Relaxed structures from a DFT study of interstitial H in a stack of amorphous ZrO2 between Pt(111) electrodes

They can include metastable forms and reference structures, such as a clean host or a free molecule. Learned potentials proposed many of the starting structures, and made any amorphous part.

A periodic cell (HO90Pt75Zr45), relaxed in HSE06:
211
Lattice="10.0476 0 0 0.3865 10.0402 0 0.5247 0.1948 28.5587" pbc="T T T"
Pt 5.522 2.523 0.012
Pt 8.245 3.159 0.039
Pt 6.24 5.221 0.024
Pt 3.526 4.518 0.081
Pt 5.134 9.863 0.112
Pt 8.977 5.779 0.168
Pt 7.034 7.839 0.283
Pt 1.652 0.594 2.198
Pt 4.235 1.446 2.226
Pt 1.282 8.011 2.209
Pt 7.041 2.119 2.295
Pt 9.747 2.675 2.303
Pt 2.343 3.372 2.271
Pt 5.078 4.091 2.324
Pt 3.193 6.064 2.278
Pt 4.011 8.748 2.312
Pt 6.738 9.55 2.303
Pt 9.428 10.021 2.26
Pt 7.779 4.723 2.429
Pt 0.554 5.362 2.386
Pt 5.878 6.739 2.418
Pt 8.644 7.345 2.463
Pt 3.138 0.247 4.539
Pt 5.864 0.983 4.475
Pt 8.564 1.611 4.522
Pt 1.209 2.258 4.474
Pt 3.901 2.937 4.527
Pt 2.85 7.632 4.491
Pt 5.615 8.34 4.54
Pt 6.632 3.621 4.618
Pt 9.398 4.303 4.596
Pt 2.088 4.982 4.624
Pt 4.792 5.655 4.592
Pt 8.274 9 4.593
Pt 0.859 9.582 4.63
Pt 7.518 6.283 4.727
Pt 10.194 6.962 4.747
Pt 2.737 1.806 6.748
Pt 5.149 9.915 6.689
Pt 7.487 0.544 6.82
Pt 10.113 1.167 6.802
Pt 5.509 2.493 6.762
Pt 8.26 3.202 6.815
Pt 0.955 3.868 6.821
Pt 3.646 4.534 6.844
Pt 4.427 7.227 6.758
Pt 7.097 7.851 6.848
Pt 6.355 5.136 6.885
Pt 1.733 6.566 6.937
Pt 2.339 9.177 6.87
Pt 9.105 5.82 7.032
Pt 9.676 8.517 7.11
Pt 4.443 1.421 9.043
Pt 9.802 2.697 9.047
Pt 4.005 8.839 8.965
Pt 6.671 9.426 9.021
Pt 2.527 3.344 9.148
Pt 3.303 6.174 9.146
Pt 5.937 6.731 9.098
Pt 1.706 0.759 9.175
Pt 7.092 2.05 9.16
Pt 5.198 4.034 9.154
Pt 7.871 4.65 9.216
Pt 0.567 5.344 9.227
Pt 1.245 8.129 9.31
Pt 9.394 10.096 9.321
Pt 8.536 7.362 9.378
O 0.999 5.045 11.174
O 3.655 6.583 11.222
O 1.002 8.009 11.312
O 9.282 0.37 11.371
O 8.076 6.907 11.391
Zr 1.194 1.611 11.706
Zr 2.961 4.603 11.662
O 4.184 10 11.717
Zr 5.791 6.418 11.774
Zr 9.16 4.939 11.931
Zr 2.931 8.441 11.973
Zr 9.234 8.482 12.232
Zr 7.901 1.685 12.345
O 9.779 2.838 12.255
O 4.947 4.654 12.289
O 7.544 3.773 12.397
O 7.436 9.658 12.381
O 2.629 2.789 12.561
O 1.796 10.056 12.821
O 5.118 7.931 13.011
Zr 5.158 0.121 13.128
O 5.937 1.969 13.146
O 9.749 6.133 13.346
O 6.657 5.993 13.545
O 2.39 5.153 13.553
O 2.407 7.833 13.791
Zr 6.152 3.985 13.939
O 8.381 1.219 14.18
O 9.673 8.645 14.163
O 3.622 0.113 14.653
O 1.256 1.8 14.671
Zr 2.458 3.398 14.656
Zr 1.204 6.445 14.731
Zr 1.96 9.756 14.888
O 4.476 3.431 15.033
Zr 5.805 7.329 14.953
O 6.411 9.442 15.061
O 7.833 3.85 15.252
O 0.629 4.159 15.301
Zr 9.429 2.416 15.499
O 7.604 7.297 15.718
Zr 8.47 9.361 15.687
O 5.709 5.451 15.842
O 9.972 0.349 16.075
O 1.575 8.064 16.071
O 2.471 5.657 16.211
O 4.671 7.914 16.635
Zr 4.967 10.074 16.581
Zr 7.68 5.4 16.658
O 7.787 1.141 16.931
O 2.687 3.186 16.883
O 9.609 5.876 16.919
Zr 4.648 4.07 17.097
O 2.704 0.276 17.181
O 4.981 1.873 17.331
O 9.865 2.723 17.433
Zr 1.059 4.481 17.459
O 8.983 8.703 17.499
Zr 2.733 7.376 17.579
O 6.623 3.92 17.818
Zr 9.63 0.452 18.125
O 6.156 9.484 18.178
O 4.217 5.762 18.256
O 1.443 6.236 18.518
O 7.524 6.493 18.468
Zr 2.746 1.89 18.632
Zr 6.696 1.87 18.565
Zr 9.664 7.222 18.783
O 1.054 8.725 18.79
Zr 5.593 7.714 18.935
O 4.287 3.264 19.24
O 1.686 3.614 19.203
O 1.072 1.042 19.327
O 3.667 8.122 19.278
O 8.208 0.639 19.552
O 9.574 5.274 19.77
O 7.682 3.195 20.072
Zr 7.631 5.217 20.244
O 5.82 5.996 20.205
O 3.35 0.769 20.287
O 5.924 1.278 20.341
Zr 4.114 4.988 20.268
O 8.62 7.936 20.537
Zr 2.113 9.367 20.51
H 8.173 2.711 20.749
O 5.979 8.495 20.863
Zr 0.898 4.17 21.041
O 2.4 5.501 21.033
Zr 7.509 9.754 21.084
O 1.026 7.683 21.302
Zr 4.386 1.77 21.672
O 2.194 2.774 21.761
O 0.676 0.296 21.913
O 4.888 3.756 21.866
O 8.068 5.633 22.125
O 3.314 8.709 22.115
O 4.397 6.425 22.163
O 9.661 3.088 22.279
Zr 9.388 7.329 22.441
O 5.799 0.451 22.633
O 10.538 5.509 22.682
Zr 2.351 6.781 22.706
Zr 5.108 8.335 22.77
O 8.153 8.955 22.99
Zr 1.104 1.69 23.113
O 3.311 1.393 23.507
Zr 5.054 5.043 23.519
Zr 8.967 4.356 23.776
O 2.933 5.022 23.823
O 0.945 7.858 23.872
O 6.848 4.076 23.992
O 5.92 6.837 24.096
O 8.883 1.258 24.193
O 3.526 7.606 24.497
Zr 7.091 0.197 24.645
O 8.96 6.246 24.553
O 5.392 9.372 24.651
O 0.847 3.327 24.794
O 1.361 0.537 25.106
O 5.74 1.731 25.311
Zr 3.734 0.913 25.362
O 4.682 4.527 25.503
Zr 1.837 8.412 25.531
Zr 2.54 4.43 25.673
O 8.538 3.554 25.766
Zr 5.26 7.669 25.822
O 7.285 8.455 25.821
Zr 9.736 1.827 25.93
Zr 6.49 3.593 25.974
Zr 8.527 6.982 26.286
O 3.119 2.531 26.389
O 2.117 6.322 26.389
O 8.058 0.791 26.472
O 6.798 5.773 26.547
O 10.098 8.314 26.533
O 3.619 9.184 26.465
Pt 3.357 2.125 28.385
Pt 2.145 6.596 28.424
Pt 3.039 9.445 28.436
Pt 7.916 0.67 28.471
Pt 0.611 1.351 28.51
Pt 1.318 3.98 28.49
Pt 10.321 8.671 28.546
Pt 4.876 7.372 28.553

A periodic cell (O90Pt75Zr45), relaxed in HSE06:
210
Lattice="10.0476 0 0 0.3865 10.0402 0 0.5247 0.1948 28.5587" pbc="T T T"
Pt 5.544 2.532 0.038
Pt 8.271 3.167 0.035
Pt 6.269 5.228 0.036
Pt 4.379 7.181 0.014
Pt 3.561 4.519 0.099
Pt 5.163 9.872 0.141
Pt 9.005 5.784 0.187
Pt 7.057 7.848 0.286
Pt 1.678 0.611 2.211
Pt 4.259 1.459 2.245
Pt 1.306 8.028 2.221
Pt 7.062 2.126 2.297
Pt 9.761 2.687 2.306
Pt 2.366 3.387 2.285
Pt 5.106 4.11 2.341
Pt 3.214 6.078 2.295
Pt 4.028 8.76 2.332
Pt 6.763 9.556 2.314
Pt 9.451 10.033 2.259
Pt 7.797 4.734 2.432
Pt 0.576 5.376 2.397
Pt 5.9 6.76 2.433
Pt 8.664 7.362 2.461
Pt 5.877 1.005 4.485
Pt 8.576 1.631 4.517
Pt 1.217 2.281 4.477
Pt 3.907 2.959 4.531
Pt 2.859 7.662 4.513
Pt 3.148 0.272 4.558
Pt 6.64 3.646 4.618
Pt 9.41 4.324 4.595
Pt 2.096 5.011 4.631
Pt 4.799 5.687 4.61
Pt 5.624 8.366 4.557
Pt 8.29 9.02 4.587
Pt 0.875 9.607 4.642
Pt 7.53 6.307 4.727
Pt 10.204 6.982 4.744
Pt 5.145 9.949 6.705
Pt 7.487 0.572 6.807
Pt 10.115 1.2 6.802
Pt 2.727 1.837 6.755
Pt 5.491 2.532 6.76
Pt 8.251 3.231 6.799
Pt 0.95 3.904 6.817
Pt 3.639 4.576 6.846
Pt 4.419 7.275 6.779
Pt 7.102 7.886 6.85
Pt 6.347 5.177 6.881
Pt 1.734 6.603 6.947
Pt 2.336 9.218 6.906
Pt 9.106 5.85 7.024
Pt 9.68 8.545 7.096
Pt 4.41 1.466 9.045
Pt 9.785 2.75 9.033
Pt 3.995 8.89 9.002
Pt 6.667 9.47 9.023
Pt 7.066 2.096 9.126
Pt 2.517 3.396 9.13
Pt 5.923 6.78 9.09
Pt 1.682 0.819 9.215
Pt 5.187 4.083 9.152
Pt 7.856 4.687 9.189
Pt 0.56 5.382 9.23
Pt 3.278 6.229 9.156
Pt 9.001 0.107 9.288
Pt 1.225 8.169 9.323
Pt 8.528 7.38 9.369
O 0.981 5.096 11.176
O 3.599 6.575 11.212
O 9.251 0.427 11.325
O 0.946 8.006 11.312
O 8.111 6.933 11.383
Zr 2.922 4.591 11.699
Zr 5.758 6.425 11.74
O 3.994 10.037 11.732
Zr 1.178 1.539 11.833
Zr 9.156 4.959 11.995
Zr 2.85 8.399 12.052
O 9.775 2.855 12.217
Zr 9.157 8.596 12.206
O 7.343 9.744 12.245
Zr 7.846 1.741 12.301
O 7.503 3.811 12.346
O 4.913 4.671 12.276
O 2.635 2.754 12.555
O 5.061 7.96 12.93
O 1.637 9.949 12.913
Zr 5.079 0.179 13.07
O 5.88 2.013 13.102
O 6.651 6.025 13.48
O 9.748 5.984 13.487
O 2.398 5.089 13.591
Zr 6.124 4.012 13.94
O 2.38 7.784 13.867
O 8.339 1.258 14.106
O 9.395 8.604 14.122
O 3.59 0.238 14.585
O 1.184 1.756 14.613
Zr 2.449 3.305 14.67
Zr 1.202 6.333 14.829
Zr 5.732 7.339 14.88
O 4.468 3.377 15.041
O 6.354 9.446 14.966
Zr 1.979 9.711 15.004
O 7.842 3.875 15.182
O 0.652 4.107 15.339
Zr 9.372 2.387 15.486
O 5.652 5.451 15.726
Zr 8.37 9.327 15.743
O 7.495 7.308 15.781
O 9.909 0.303 16.04
O 1.444 7.978 16.105
O 2.533 5.574 16.282
O 4.402 7.925 16.3
Zr 4.938 10.026 16.513
Zr 7.634 5.417 16.622
O 7.738 1.132 16.898
O 2.646 3.11 16.864
O 9.598 5.821 16.901
O 2.612 0.178 17.048
Zr 4.565 4.131 17.056
O 9.824 2.669 17.431
O 4.858 1.74 17.452
Zr 1.028 4.413 17.494
O 8.972 8.667 17.531
O 6.502 3.873 17.561
Zr 2.728 7.397 17.591
O 6.14 9.193 17.945
Zr 9.619 0.423 18.114
O 4.338 5.885 18.279
O 1.454 6.196 18.505
O 7.536 6.385 18.488
Zr 2.8 1.847 18.594
Zr 6.705 1.965 18.591
Zr 9.67 7.174 18.783
O 1.059 8.678 18.796
Zr 5.631 7.639 19.04
O 4.284 3.329 19.172
O 1.699 3.539 19.21
O 1.115 0.979 19.261
O 3.691 8.177 19.257
O 8.201 0.638 19.521
O 9.634 5.231 19.796
O 7.487 3.263 19.918
O 3.352 0.783 20.299
O 5.88 1.193 20.284
Zr 4.177 4.972 20.285
Zr 7.68 5.099 20.282
O 5.882 5.958 20.316
O 8.66 7.956 20.546
Zr 2.138 9.354 20.495
O 6.026 8.516 20.897
O 2.45 5.484 21.028
Zr 0.945 4.146 21.052
Zr 7.571 9.809 21.09
O 1.068 7.673 21.314
Zr 4.423 1.754 21.684
O 2.261 2.76 21.779
O 0.709 0.299 21.902
O 4.906 3.735 21.881
O 3.357 8.704 22.119
O 8.142 5.598 22.194
O 4.419 6.42 22.199
O 9.767 3.091 22.351
Zr 9.415 7.319 22.43
O 5.925 0.55 22.665
O 10.599 5.516 22.7
Zr 2.375 6.769 22.71
Zr 5.141 8.303 22.77
O 8.182 8.939 23.01
Zr 1.156 1.679 23.11
O 3.361 1.366 23.516
Zr 5.082 5.02 23.536
Zr 9.007 4.366 23.773
O 2.971 5.003 23.841
O 0.981 7.864 23.882
O 6.875 4.055 24.013
O 5.956 6.813 24.116
O 8.924 1.241 24.206
O 3.556 7.589 24.523
Zr 7.122 0.193 24.61
O 9.024 6.244 24.591
O 5.42 9.358 24.625
O 0.911 3.316 24.852
O 1.405 0.522 25.121
O 5.764 1.718 25.345
Zr 3.774 0.904 25.37
O 4.72 4.513 25.524
Zr 1.872 8.411 25.529
Zr 2.571 4.417 25.684
O 8.577 3.545 25.786
Zr 5.293 7.661 25.82
O 7.307 8.462 25.826
Zr 9.774 1.815 25.924
Zr 6.53 3.57 25.972
Zr 8.555 6.994 26.289
O 3.158 2.517 26.414
O 2.144 6.311 26.414
O 8.086 0.801 26.483
O 3.667 9.181 26.482
O 6.833 5.776 26.569
O 10.136 8.316 26.552
Pt 3.378 2.124 28.403
Pt 2.178 6.594 28.438
Pt 3.075 9.438 28.447
Pt 7.947 0.681 28.472
Pt 0.643 1.351 28.527
Pt 1.347 3.983 28.52
Pt 10.349 8.677 28.554
